Relaxed structures: Pnma Ir2Si(010) on Fd-3m Si(110)

1 cell of Ir2Si(010) on 2 of Si(110), with [100] along [001]; the film is strained by +3.2% and +0.5% in the plane and −1.6% along its normal. The learned potential PET-MAD placed the film on the substrate, for up to three pairs of terminations. DFT then relaxed up to 6 Å on each side of the interface, with the rest of the substrate held and the rest of the film rigid, and the same atoms of each slab alone.

The interface (4 H, 24 Ir and 60 Si atoms), relaxed in r2SCAN+rVV10:
88
Lattice="0 5.431 0 -7.6806 0 0 0 0 48" pbc="T T F"
H -7.673 2.223 6.996
H -3.832 2.223 6.996
H -5.749 4.58 6.996
H -1.909 4.58 6.996
Si -5.753 0.02 8.212
Si -1.913 0.02 8.212
Si -7.672 1.355 8.213
Si -3.832 1.355 8.213
Si -7.675 2.723 10.112
Si -3.835 2.723 10.112
Si -5.754 4.077 10.111
Si -1.914 4.077 10.111
Si -5.758 0.004 12.026
Si -1.918 0.004 12.026
Si -7.677 1.359 12.025
Si -3.836 1.359 12.025
Si -3.84 2.716 13.939
Si 0 2.716 13.939
Si -5.76 4.073 13.939
Si -1.92 4.073 13.939
Si -5.76 0 15.86
Si -1.92 0 15.86
Si -3.84 1.358 15.86
Si 0 1.358 15.86
Si -3.84 2.716 17.78
Si 0 2.716 17.78
Si -5.76 4.073 17.78
Si -1.92 4.073 17.78
Si -5.76 0 19.7
Si -1.92 0 19.7
Si -3.84 1.358 19.7
Si 0 1.358 19.7
Si -3.84 2.716 21.62
Si 0 2.716 21.62
Si -5.76 4.073 21.62
Si -1.92 4.073 21.62
Si -5.76 0 23.54
Si -1.92 0 23.54
Si -3.84 1.358 23.54
Si 0 1.358 23.54
Si -3.861 2.747 25.442
Si -1.912 4.019 25.391
Si -7.666 2.7 25.476
Si -5.774 4.105 25.504
Si -1.973 5.389 27.239
Si -3.809 1.393 27.336
Si -5.752 0.05 27.444
Si -0.058 1.332 27.389
Si -2.061 4.375 29.34
Si -0.53 2.393 29.445
Si -3.386 2.005 29.581
Si -5.553 4.795 29.685
Ir -1.834 0.716 30.944
Ir -3.807 3.927 30.97
Ir -4.868 1.216 31.182
Ir -6.823 3.374 31.167
Si -7.145 0.321 31.316
Si -1.552 3.033 31.538
Si -3.25 5.332 33.088
Ir -0.107 1.664 33.197
Ir -3.035 2.261 33.181
Si -5.466 2.618 33.164
Ir -0.866 4.459 33.195
Ir -5.673 4.979 33.227
Si -1.614 3.018 35.132
Ir -3.916 4.051 35.133
Si -7.05 0.297 35.152
Ir -1.844 0.605 35.162
Ir -4.746 1.333 35.161
Ir -6.819 3.311 35.183
Ir -0.138 1.592 37.124
Ir -2.965 2.366 37.104
Si -5.467 2.604 37.098
Ir -0.873 4.307 37.118
Ir -5.733 5.082 37.107
Si -3.226 5.322 37.095
Ir -1.939 0.559 39.023
Ir -6.757 3.272 39.023
Ir -4.016 4.061 39.047
Si -7.054 0.28 39.087
Ir -4.679 1.345 39.051
Si -1.645 2.997 39.086
Ir -0.103 1.573 40.92
Ir -0.91 4.289 40.918
Ir -2.981 2.314 40.958
Si -5.544 2.568 41.043
Ir -5.713 5.032 40.956
Si -3.151 5.28 41.043

The strained slab of Pnma Ir2Si(010) alone (24 Ir and 12 Si atoms), relaxed in r2SCAN+rVV10:
36
Lattice="0 5.431 0 -7.6806 0 0 0 0 23.04" pbc="T T F"
Si -6.97 0.36 6.596
Si -1.764 3.075 6.596
Ir -1.914 0.651 6.7
Ir -4.766 1.393 6.724
Ir -6.82 3.367 6.699
Ir -3.968 4.109 6.725
Ir -0.165 1.591 8.56
Ir -2.951 2.382 8.64
Si -5.472 2.683 8.572
Ir -0.887 4.306 8.56
Ir -5.783 5.098 8.639
Si -3.261 5.399 8.572
Si -7.109 0.311 10.547
Ir -1.879 0.579 10.537
Ir -4.764 1.359 10.531
Si -1.624 3.026 10.546
Ir -6.853 3.294 10.538
Ir -3.97 4.076 10.531
Ir -0.157 1.601 12.514
Ir -2.984 2.375 12.494
Si -5.487 2.612 12.487
Ir -0.892 4.315 12.508
Ir -5.752 5.09 12.497
Si -3.245 5.331 12.484
Ir -1.958 0.568 14.412
Ir -4.699 1.354 14.441
Ir -6.776 3.281 14.413
Ir -4.035 4.069 14.436
Si -7.073 0.288 14.476
Si -1.664 3.005 14.476
Ir -0.122 1.581 16.31
Ir -3.001 2.322 16.348
Ir -0.929 4.298 16.308
Ir -5.732 5.04 16.345
Si -5.563 2.576 16.432
Si -3.17 5.289 16.433
